Relaxed surfaces of BaWO4 (P21/c)

Miller indices refer to the conventional cell with roughly a = 7.6 Å, b = 7.3 Å, c = 15.0 Å, beta = 116.2°. A slab's termination, or an adsorbate's site, needn't be the most stable one. Unless it was free, the lattice is the bulk crystal's, which may come from another functional.

A (010) slab with OH added as an adsorbate (16 Ba, 1 H, 65 O and 16 W atoms, net moment 1 μB), relaxed in r2SCAN with the first 49 atoms held:
98
Lattice="7.5135 0 0 1.0007 13.2406 0 0 0 31.7714" pbc="T T F"
O 3.673 8.511 7.104
O 1.331 0.415 7.586
O 3.355 2.29 7.682
Ba 2.296 11.137 7.91
O 1.518 6.985 8.204
O 4.586 12.46 8.239
W 3.167 7.661 8.536
W 2.637 1.026 8.639
O 3.813 5.769 8.627
O 7.046 11.209 8.569
Ba 1.666 4.47 8.714
O 6.466 5.259 9.364
O 2.453 9.054 9.491
W 5.894 12.107 9.611
O 1.682 2.083 9.783
O 4.693 7.647 9.812
Ba 7.207 8.62 9.803
O 4.112 0.732 10.006
W 4.984 5.616 10.248
O 2.408 12.607 10.19
Ba 6.514 2.129 10.422
O 5.134 10.858 10.579
O 4.48 3.952 10.772
O 7.185 12.768 10.768
O 2.864 6.129 11.131
O 0.778 4.34 11.373
O 0.987 10.497 11.427
W 1.624 12.129 11.748
O 5.662 6.21 11.829
O 0.762 7.357 11.902
Ba 3.306 8.828 11.919
Ba 2.882 1.985 12.201
O 0.524 0.948 12.268
O 6.029 8.837 12.28
W 1.633 5.537 12.35
O 3.089 11.675 12.693
O 5.536 1.632 12.929
O 2.628 4.416 13.346
W 6.952 7.687 13.298
Ba 5.775 11.233 13.378
O 8.052 12.328 13.419
O 7.802 5.849 13.743
W 6.938 1.086 13.923
Ba 5.321 4.518 13.932
O 2.843 7.061 13.872
O 7.826 8.827 14.313
O 5.63 7.156 14.46
O 7.397 2.72 14.569
O 4.14 9.341 14.702
O 1.371 0.542 14.864
O 3.569 2.208 14.958
O 6.094 0.449 15.395
W 3.66 7.713 15.351
Ba 2.074 11.146 15.362
O 4.554 12.473 15.549
Ba 1.488 4.638 15.942
O 3.812 5.672 15.856
O 6.876 11.047 15.851
W 2.722 1.068 15.99
O 2.231 8.212 16.311
O 6.36 5.094 16.525
Ba 7.036 8.652 16.924
W 5.96 12.188 16.904
O 4.719 7.575 17.008
O 1.839 2.214 17.057
O 4.098 0.746 17.36
Ba 6.64 2.195 17.459
W 4.903 5.496 17.484
O 2.512 12.798 17.515
O 4.455 3.847 17.997
O 5.192 11.003 17.967
O 7.277 12.793 18.01
O 1.218 10.495 18.294
O 2.888 5.903 18.416
O 0.67 4.341 18.675
Ba 3.129 8.607 18.93
O 5.652 6.13 19.019
O 0.708 7.299 18.953
W 1.698 12.1 18.985
Ba 3.003 1.668 19.542
O 0.495 0.858 19.585
W 1.699 5.348 19.7
O 5.791 8.676 19.68
O 3.119 11.63 19.942
O 5.837 2.343 19.986
W 7.101 7.652 20.386
O 7.94 12.16 20.519
O 2.6 4.069 20.566
Ba 5.705 11.016 20.749
W 6.471 0.847 20.827
O 2.867 6.761 20.849
Ba 5.182 4.647 21.014
O 7.793 5.859 20.971
O 4.759 0.24 21.105
O 8 8.86 21.246
H 2.451 6.997 21.684
O 5.884 7.047 21.816
O 7.068 1.382 22.351

A (010) slab with OH added as an adsorbate (16 Ba, 1 H, 65 O and 16 W atoms, net moment 1 μB), relaxed in r2SCAN with the first 49 atoms held:
98
Lattice="7.5135 0 0 1.0007 13.2406 0 0 0 31.7714" pbc="T T F"
O 3.673 8.511 7.104
O 1.331 0.415 7.586
O 3.355 2.29 7.682
Ba 2.296 11.137 7.91
O 1.518 6.985 8.204
O 4.586 12.46 8.239
W 3.167 7.661 8.536
W 2.637 1.026 8.639
O 3.813 5.769 8.627
O 7.046 11.209 8.569
Ba 1.666 4.47 8.714
O 6.466 5.259 9.364
O 2.453 9.054 9.491
W 5.894 12.107 9.611
O 1.682 2.083 9.783
O 4.693 7.647 9.812
Ba 7.207 8.62 9.803
O 4.112 0.732 10.006
W 4.984 5.616 10.248
O 2.408 12.607 10.19
Ba 6.514 2.129 10.422
O 5.134 10.858 10.579
O 4.48 3.952 10.772
O 7.185 12.768 10.768
O 2.864 6.129 11.131
O 0.778 4.34 11.373
O 0.987 10.497 11.427
W 1.624 12.129 11.748
O 5.662 6.21 11.829
O 0.762 7.357 11.902
Ba 3.306 8.828 11.919
Ba 2.882 1.985 12.201
O 0.524 0.948 12.268
O 6.029 8.837 12.28
W 1.633 5.537 12.35
O 3.089 11.675 12.693
O 5.536 1.632 12.929
O 2.628 4.416 13.346
W 6.952 7.687 13.298
Ba 5.775 11.233 13.378
O 8.052 12.328 13.419
O 7.802 5.849 13.743
W 6.938 1.086 13.923
Ba 5.321 4.518 13.932
O 2.843 7.061 13.872
O 7.826 8.827 14.313
O 5.63 7.156 14.46
O 7.397 2.72 14.569
O 4.14 9.341 14.702
O 1.365 0.537 14.819
O 3.572 2.202 14.945
Ba 2.078 11.137 15.333
O 6.089 0.454 15.402
W 3.664 7.703 15.354
O 4.539 12.476 15.519
O 3.819 5.701 15.843
O 6.898 11.08 15.876
W 2.693 1.079 15.966
Ba 1.512 4.68 15.99
O 2.236 8.222 16.311
O 6.388 5.109 16.582
Ba 7.029 8.655 16.916
W 5.901 12.179 16.894
O 1.779 2.235 16.992
O 4.736 7.563 17.029
O 4.012 0.734 17.356
Ba 6.59 2.207 17.354
O 2.404 12.816 17.45
W 4.907 5.507 17.521
O 4.324 3.85 17.807
O 5.092 10.943 17.868
O 7.119 12.783 18.123
O 1.121 10.563 18.411
O 2.944 6.02 18.469
O 0.906 4.265 18.942
O 0.656 7.301 18.939
Ba 3.094 8.713 18.895
W 1.682 12.185 18.995
O 5.659 5.97 19.107
O 0.429 0.958 19.481
Ba 2.925 1.923 19.467
O 5.719 8.606 19.631
O 5.685 2.334 19.751
W 1.892 5.444 19.848
O 3.145 11.736 19.878
W 7.051 7.633 20.367
Ba 5.841 11.055 20.518
O 8.023 12.313 20.623
W 6.394 0.96 20.727
O 2.947 4.296 20.716
O 2.774 7.041 20.875
O 7.89 5.914 21.047
O 4.74 0.298 21.076
O 7.878 8.916 21.2
Ba 5.674 4.426 21.252
H 2.309 7.312 21.67
O 5.85 7.001 21.804
O 6.901 1.835 22.146

A (010) slab with OH added as an adsorbate (16 Ba, 1 H, 65 O and 16 W atoms, net moment 1 μB), relaxed in r2SCAN with the first 49 atoms held:
98
Lattice="7.5135 0 0 1.0007 13.2406 0 0 0 31.7714" pbc="T T F"
O 3.673 8.511 7.104
O 1.331 0.415 7.586
O 3.355 2.29 7.682
Ba 2.296 11.137 7.91
O 1.518 6.985 8.204
O 4.586 12.46 8.239
W 3.167 7.661 8.536
W 2.637 1.026 8.639
O 3.813 5.769 8.627
O 7.046 11.209 8.569
Ba 1.666 4.47 8.714
O 6.466 5.259 9.364
O 2.453 9.054 9.491
W 5.894 12.107 9.611
O 1.682 2.083 9.783
O 4.693 7.647 9.812
Ba 7.207 8.62 9.803
O 4.112 0.732 10.006
W 4.984 5.616 10.248
O 2.408 12.607 10.19
Ba 6.514 2.129 10.422
O 5.134 10.858 10.579
O 4.48 3.952 10.772
O 7.185 12.768 10.768
O 2.864 6.129 11.131
O 0.778 4.34 11.373
O 0.987 10.497 11.427
W 1.624 12.129 11.748
O 5.662 6.21 11.829
O 0.762 7.357 11.902
Ba 3.306 8.828 11.919
Ba 2.882 1.985 12.201
O 0.524 0.948 12.268
O 6.029 8.837 12.28
W 1.633 5.537 12.35
O 3.089 11.675 12.693
O 5.536 1.632 12.929
O 2.628 4.416 13.346
W 6.952 7.687 13.298
Ba 5.775 11.233 13.378
O 8.052 12.328 13.419
O 7.802 5.849 13.743
W 6.938 1.086 13.923
Ba 5.321 4.518 13.932
O 2.843 7.061 13.872
O 7.826 8.827 14.313
O 5.63 7.156 14.46
O 7.397 2.72 14.569
O 4.14 9.341 14.702
O 1.363 0.523 14.84
O 3.558 2.198 14.961
W 3.686 7.705 15.346
O 6.084 0.439 15.385
Ba 2.044 11.127 15.353
O 4.526 12.457 15.562
O 3.801 5.701 15.847
Ba 1.519 4.614 15.895
O 6.834 11.01 15.934
W 2.693 1.064 15.988
O 2.281 8.239 16.336
O 6.357 5.053 16.583
W 5.887 12.16 16.942
O 1.766 2.215 17.003
O 4.795 7.564 16.993
Ba 7.156 8.589 17.105
O 4.027 0.745 17.381
Ba 6.548 2.217 17.361
W 4.883 5.505 17.516
O 2.436 12.838 17.503
O 4.258 3.868 17.844
O 5.069 11.018 18.005
O 7.207 12.793 18.044
O 1.225 10.549 18.38
O 2.922 6.127 18.473
O 0.865 4.233 18.729
Ba 3.304 8.744 18.855
W 1.619 12.201 18.996
O 5.642 6.005 19.079
O 0.904 7.368 19.295
O 0.39 0.988 19.519
Ba 2.911 1.983 19.48
O 6.038 8.753 19.565
W 1.66 5.486 19.666
O 5.672 2.413 19.804
O 3.087 11.834 19.966
O 7.908 12.294 20.565
W 6.341 0.982 20.729
O 2.824 4.592 20.697
W 7.007 7.709 20.699
Ba 5.628 11.043 20.851
O 4.662 0.337 21.024
O 7.895 5.86 21.054
Ba 5.57 4.564 21.318
O 3.073 9.999 21.359
H 2.12 10.049 21.569
O 5.702 7.087 21.741
O 7.765 8.949 21.667
O 6.847 1.755 22.199

A (010) slab (16 Ba, 64 O and 16 W atoms), relaxed in r2SCAN with the first 49 atoms held:
96
Lattice="7.5135 0 0 1.0007 13.2406 0 0 0 31.7714" pbc="T T F"
O 3.673 8.511 7.104
O 1.331 0.415 7.586
O 3.355 2.29 7.682
Ba 2.296 11.137 7.91
O 1.518 6.985 8.204
O 4.586 12.46 8.239
W 3.167 7.661 8.536
W 2.637 1.026 8.639
O 3.813 5.769 8.627
O 7.046 11.209 8.569
Ba 1.666 4.47 8.714
O 6.466 5.259 9.364
O 2.453 9.054 9.491
W 5.894 12.107 9.611
O 1.682 2.083 9.783
O 4.693 7.647 9.812
Ba 7.207 8.62 9.803
O 4.112 0.732 10.006
W 4.984 5.616 10.248
O 2.408 12.607 10.19
Ba 6.514 2.129 10.422
O 5.134 10.858 10.579
O 4.48 3.952 10.772
O 7.185 12.768 10.768
O 2.864 6.129 11.131
O 0.778 4.34 11.373
O 0.987 10.497 11.427
W 1.624 12.129 11.748
O 5.662 6.21 11.829
O 0.762 7.357 11.902
Ba 3.306 8.828 11.919
Ba 2.882 1.985 12.201
O 0.524 0.948 12.268
O 6.029 8.837 12.28
W 1.633 5.537 12.35
O 3.089 11.675 12.693
O 5.536 1.632 12.929
O 2.628 4.416 13.346
W 6.952 7.687 13.298
Ba 5.775 11.233 13.378
O 8.052 12.328 13.419
O 7.802 5.849 13.743
W 6.938 1.086 13.923
Ba 5.321 4.518 13.932
O 2.843 7.061 13.872
O 7.826 8.827 14.313
O 5.63 7.156 14.46
O 7.397 2.72 14.569
O 4.14 9.341 14.702
O 1.374 0.535 14.811
O 3.569 2.206 14.958
W 3.682 7.706 15.348
Ba 2.064 11.138 15.339
O 6.1 0.441 15.4
O 4.545 12.469 15.529
Ba 1.518 4.612 15.892
O 3.796 5.708 15.852
O 6.885 11.038 15.925
W 2.695 1.066 15.973
O 2.279 8.252 16.342
O 6.345 5.055 16.579
W 5.891 12.158 16.922
O 1.772 2.216 16.992
O 4.78 7.568 17.005
Ba 7.139 8.603 17.071
O 4.019 0.736 17.37
Ba 6.564 2.207 17.352
O 2.405 12.83 17.442
W 4.88 5.51 17.524
O 4.244 3.877 17.846
O 5.037 10.96 17.9
O 7.123 12.751 18.141
O 2.926 6.147 18.502
O 1.222 10.571 18.495
O 0.878 4.233 18.689
Ba 3.256 8.75 18.849
W 1.725 12.234 19.022
O 5.665 5.987 19.084
O 0.849 7.347 19.258
O 0.436 1.025 19.462
Ba 2.951 1.997 19.467
O 5.934 8.702 19.488
W 1.634 5.484 19.657
O 5.711 2.433 19.78
O 3.206 11.873 19.906
W 6.89 7.641 20.629
Ba 5.921 11.087 20.561
O 8.069 12.386 20.643
W 6.422 1.038 20.735
O 2.786 4.588 20.7
O 7.84 5.835 21.028
O 4.772 0.363 21.062
Ba 5.549 4.514 21.362
O 7.612 8.903 21.585
O 5.585 7.033 21.685
O 6.925 1.887 22.169

A (010) slab (16 Ba, 64 O and 16 W atoms), relaxed in HSE06+D4 with the first 49 atoms held:
96
Lattice="7.5135 0 0 1.0007 13.2406 0 0 0 31.7714" pbc="T T F"
O 3.673 8.511 7.104
O 1.331 0.415 7.586
O 3.355 2.29 7.682
Ba 2.296 11.137 7.91
O 1.518 6.985 8.204
O 4.586 12.46 8.239
W 3.167 7.661 8.536
W 2.637 1.026 8.639
O 3.813 5.769 8.627
O 7.046 11.209 8.569
Ba 1.666 4.47 8.714
O 6.466 5.259 9.364
O 2.453 9.054 9.491
W 5.894 12.107 9.611
O 1.682 2.083 9.783
O 4.693 7.647 9.812
Ba 7.207 8.62 9.803
O 4.112 0.732 10.006
W 4.984 5.616 10.248
O 2.408 12.607 10.19
Ba 6.514 2.129 10.422
O 5.134 10.858 10.579
O 4.48 3.952 10.772
O 7.185 12.768 10.768
O 2.864 6.129 11.131
O 0.778 4.34 11.373
O 0.987 10.497 11.427
W 1.624 12.129 11.748
O 5.662 6.21 11.829
O 0.762 7.357 11.902
Ba 3.306 8.828 11.919
Ba 2.882 1.985 12.201
O 0.524 0.948 12.268
O 6.029 8.837 12.28
W 1.633 5.537 12.35
O 3.089 11.675 12.693
O 5.536 1.632 12.929
O 2.628 4.416 13.346
W 6.952 7.687 13.298
Ba 5.775 11.233 13.378
O 8.052 12.328 13.419
O 7.802 5.849 13.743
W 6.938 1.086 13.923
Ba 5.321 4.518 13.932
O 2.843 7.061 13.872
O 7.826 8.827 14.313
O 5.63 7.156 14.46
O 7.397 2.72 14.569
O 4.14 9.341 14.702
O 1.349 0.53 14.818
O 3.539 2.177 14.929
W 3.684 7.711 15.333
Ba 2.065 11.15 15.321
O 6.088 0.454 15.38
O 4.55 12.479 15.508
O 3.784 5.713 15.847
Ba 1.514 4.604 15.856
O 6.872 11.052 15.883
W 2.686 1.052 15.959
O 2.291 8.247 16.323
O 6.325 5.038 16.527
W 5.917 12.193 16.882
O 1.786 2.217 16.971
O 4.79 7.574 16.969
Ba 7.139 8.634 17.039
O 4.032 0.753 17.334
Ba 6.58 2.219 17.321
O 2.46 12.837 17.41
W 4.891 5.521 17.485
O 4.264 3.907 17.856
O 5.095 11.023 17.899
O 7.187 12.8 18.035
O 1.249 10.581 18.362
O 2.968 6.182 18.514
O 0.898 4.293 18.606
Ba 3.258 8.762 18.792
O 5.711 6.012 19.011
W 1.731 12.219 18.95
O 0.869 7.368 19.22
O 0.467 0.996 19.432
Ba 2.964 1.997 19.415
O 5.951 8.721 19.442
W 1.647 5.504 19.61
O 5.751 2.416 19.736
O 3.169 11.812 19.863
O 8.033 12.339 20.528
O 2.762 4.572 20.648
W 6.9 7.646 20.565
Ba 5.88 11.069 20.574
W 6.43 0.997 20.662
O 4.772 0.339 20.959
O 7.84 5.84 20.958
Ba 5.539 4.536 21.236
O 7.606 8.89 21.54
O 5.591 7.028 21.598
O 6.935 1.778 22.116

A (100) slab (16 Ba, 64 O and 16 W atoms), relaxed in r2SCAN with the first 42 atoms held:
96
Lattice="7.1682 0 0 0 14.7557 0 0 0 28.9753" pbc="T T F"
O 1.352 3.751 11.622
O 2.233 11.129 11.622
Ba 4.039 3.811 12.446
Ba 6.713 11.189 12.446
Ba 0.455 6.883 12.488
Ba 3.129 14.261 12.488
O 0.968 1.124 12.99
W 0.392 3.137 12.962
O 2.616 8.502 12.99
W 3.192 10.514 12.962
O 6.555 4.591 13.282
O 4.936 6.943 13.312
O 4.197 11.969 13.282
O 5.817 14.321 13.312
O 1.622 3.259 14.333
O 1.962 10.637 14.333
O 3.749 1.063 14.642
O 7.003 8.44 14.642
O 6.194 2.395 14.755
O 4.559 9.773 14.755
O 1.804 5.872 14.866
O 1.78 13.25 14.866
O 4.112 4.005 15.004
O 6.64 11.383 15.004
Ba 1.103 0.992 15.836
W 4.704 2.078 15.763
Ba 6.066 5.641 15.84
Ba 2.481 8.369 15.836
W 6.048 9.456 15.763
Ba 4.687 13.019 15.84
W 2.464 4.555 15.913
W 1.12 11.932 15.913
O 3.056 2.628 16.672
O 0.528 10.005 16.672
O 5.364 0.761 16.81
O 5.389 8.139 16.81
O 0.975 4.237 16.921
O 2.61 11.615 16.921
O 3.419 5.57 17.034
O 0.165 12.948 17.034
O 5.546 3.373 17.343
O 5.207 10.751 17.343
O 1.819 2.257 8.024
O 6.95 4.968 7.95
O 1.765 9.635 8.024
O 3.802 12.346 7.95
O 4.477 6.409 8.137
O 6.275 13.787 8.137
O 4.135 0.647 8.246
O 6.618 8.025 8.246
W 6.026 6.081 8.977
W 4.726 13.459 8.977
Ba 6.264 2.282 9.053
Ba 2.464 5.011 9.111
Ba 4.489 9.66 9.053
Ba 1.12 12.389 9.111
W 2.646 1.27 9.245
W 0.938 8.648 9.245
O 0.584 6.699 9.863
O 3 14.077 9.863
O 1.092 0.963 10.222
O 3.531 2.483 10.199
O 5.451 4.831 10.152
O 2.492 8.341 10.222
O 0.053 9.861 10.199
O 5.301 12.208 10.152
O 5.533 0.106 10.618
O 5.22 7.484 10.618
O 2.984 6.096 11.612
O 0.6 13.474 11.612
O 6.213 2.197 11.936
O 4.54 9.575 11.936
W 6.775 0.179 11.968
W 3.977 7.556 11.968
O 1.203 7.21 17.989
O 2.381 14.588 17.989
O 0.554 2.01 18.479
O 3.03 9.387 18.479
W 6.723 3.501 18.736
O 6.315 5.47 18.703
W 4.029 10.879 18.736
O 4.437 12.848 18.703
Ba 3.07 2.64 19.226
Ba 0.514 10.018 19.226
Ba 4.457 7.281 19.273
Ba 6.296 14.659 19.273
W 0.816 6.344 19.474
W 2.768 13.722 19.474
O 1.046 4.354 19.687
O 2.538 11.732 19.687
O 5.661 2.895 20.009
O 5.091 10.273 20.009
O 3.798 0.141 20.347
O 6.954 7.519 20.347
O 2.353 6.444 20.383
O 1.231 13.822 20.383

A (001) slab (8 Ba, 32 O and 8 W atoms), relaxed in r2SCAN with the first 20 atoms held:
48
Lattice="7.1682 0 0 0 7.5135 0 0 0 27.8645" pbc="T T F"
O 2.616 7.247 11.332
O 0.528 3.701 11.608
W 6.048 2.643 11.7
W 3.976 5.917 11.73
O 7.003 1.189 12.117
Ba 0.455 6.082 12.563
Ba 2.481 2.229 12.707
O 2.971 4.987 12.894
O 4.936 6.847 12.873
O 5.389 3 13.344
O 1.804 0.256 14.52
O 1.352 3.923 14.991
O 6.555 5.783 14.97
Ba 6.066 1.028 15.157
Ba 4.039 4.688 15.302
O 3.419 2.068 15.748
W 0.392 4.853 16.134
W 2.464 0.614 16.164
O 4.112 7.069 16.256
O 6.2 3.523 16.532
O 1.691 3.612 7.934
O 4.342 1.408 8.276
O 2.223 7.188 8.381
Ba 4.49 4.076 8.694
Ba 6.872 0.403 8.865
O 0.058 5.396 9.301
W 3.252 0.6 9.452
W 1.067 3.949 9.544
O 6.638 2.802 9.626
O 4.573 6.747 9.904
O 2.043 1.903 9.954
O 2.592 4.663 10.29
O 4.571 1.891 10.933
O 5.185 4.599 11.241
O 1.601 6.171 16.624
O 0.987 1.365 16.932
O 6.176 6.107 17.575
O 5.627 1.354 17.911
O 0.989 4.023 17.961
O 3.054 0.455 18.238
W 4.651 6.821 18.321
W 6.836 2.657 18.412
O 3.642 5.374 18.564
Ba 3.288 2.853 18.999
Ba 0.905 6.694 19.171
O 5.807 3.582 19.483
O 0.758 1.848 19.588
O 5.275 7.158 19.93

A (101) slab (16 Ba, 64 O and 16 W atoms), relaxed in r2SCAN with the first 48 atoms held:
96
Lattice="7.1682 0 0 0 19.2887 0 0 0 29.4422" pbc="T T F"
O 6.555 5.765 12.021
W 0.392 4.29 12.229
O 0.613 18.987 12.544
W 6.048 11.19 12.645
O 0.165 14.906 12.615
O 0.968 2.414 12.959
O 2.61 13.618 12.975
Ba 3.129 0.722 13.054
O 1.804 7.518 13.058
Ba 2.481 10.197 13.094
O 0.528 12.022 13.304
O 2.233 16.774 13.338
O 1.622 4.884 13.471
O 5.207 12.956 13.672
O 5.817 1.066 13.806
O 4.112 5.817 13.839
Ba 6.066 7.642 14.05
O 5.389 10.321 14.086
Ba 6.713 17.118 14.089
O 6.194 4.222 14.169
O 4.552 15.426 14.184
O 3.749 2.934 14.529
W 2.464 6.65 14.499
O 4.197 18.141 14.6
W 3.192 16.666 14.808
W 3.976 13.55 14.914
O 2.971 12.075 15.123
W 4.704 4.277 15.224
O 3.419 7.993 15.194
O 2.616 14.79 15.538
O 1.78 0.606 15.636
O 0.975 6.705 15.554
Ba 0.455 13.099 15.633
Ba 1.103 3.285 15.672
O 3.056 5.11 15.883
O 1.352 9.861 15.917
O 1.962 17.26 16.05
O 5.546 6.043 16.251
O 4.936 13.442 16.385
O 6.64 18.194 16.418
Ba 4.687 0.73 16.629
O 5.364 3.409 16.665
Ba 4.039 10.205 16.668
O 4.559 16.599 16.747
O 6.2 8.513 16.763
O 7.003 15.31 17.107
W 1.12 19.026 17.078
W 6.776 6.637 17.493
O 1.835 1.226 7.901
O 4.252 0.087 8.679
Ba 6.451 1.528 8.805
O 6.419 18.016 9.18
W 2.768 1.082 9.388
O 3.977 16.482 9.476
O 3.687 2.568 9.718
W 4.839 17.907 10.063
O 1.269 1.228 10.474
O 1.844 14.25 10.507
Ba 1.213 17.005 10.629
O 3.133 18.786 10.689
O 1.439 4.336 10.824
O 5.6 0.555 11.089
O 6.784 12.653 11.175
Ba 4.587 14.389 11.412
O 6.21 3.022 11.567
Ba 3.983 4.56 11.574
O 5.46 17.149 11.59
O 4.527 11.291 11.676
O 6.97 9.815 12.019
W 1.057 13.565 11.956
W 6.79 1.181 12.353
W 0.584 9.681 17.466
O 6.602 11.041 17.604
O 0.61 5.153 17.754
W 6.057 16.616 17.824
O 0.21 1.068 17.865
O 2.482 2.916 17.965
O 2.61 18.986 18.133
Ba 3.105 6.063 18.236
O 0.971 7.812 18.173
Ba 2.668 15.959 18.364
O 1.981 10.178 18.465
O 0.519 17.498 18.516
O 5.192 18.442 18.848
O 5.714 6.446 18.901
O 5.348 15.83 19.225
O 4.447 1.61 19.326
Ba 6.228 3.579 19.262
W 2.794 2.668 19.683
O 3.701 4.141 20.142
W 4.044 19.02 20.158
O 1.165 2.934 20.414
O 2.969 17.627 20.487
Ba 0.428 18.945 20.574
O 2.624 0.958 20.701
O 5.15 19.092 21.516
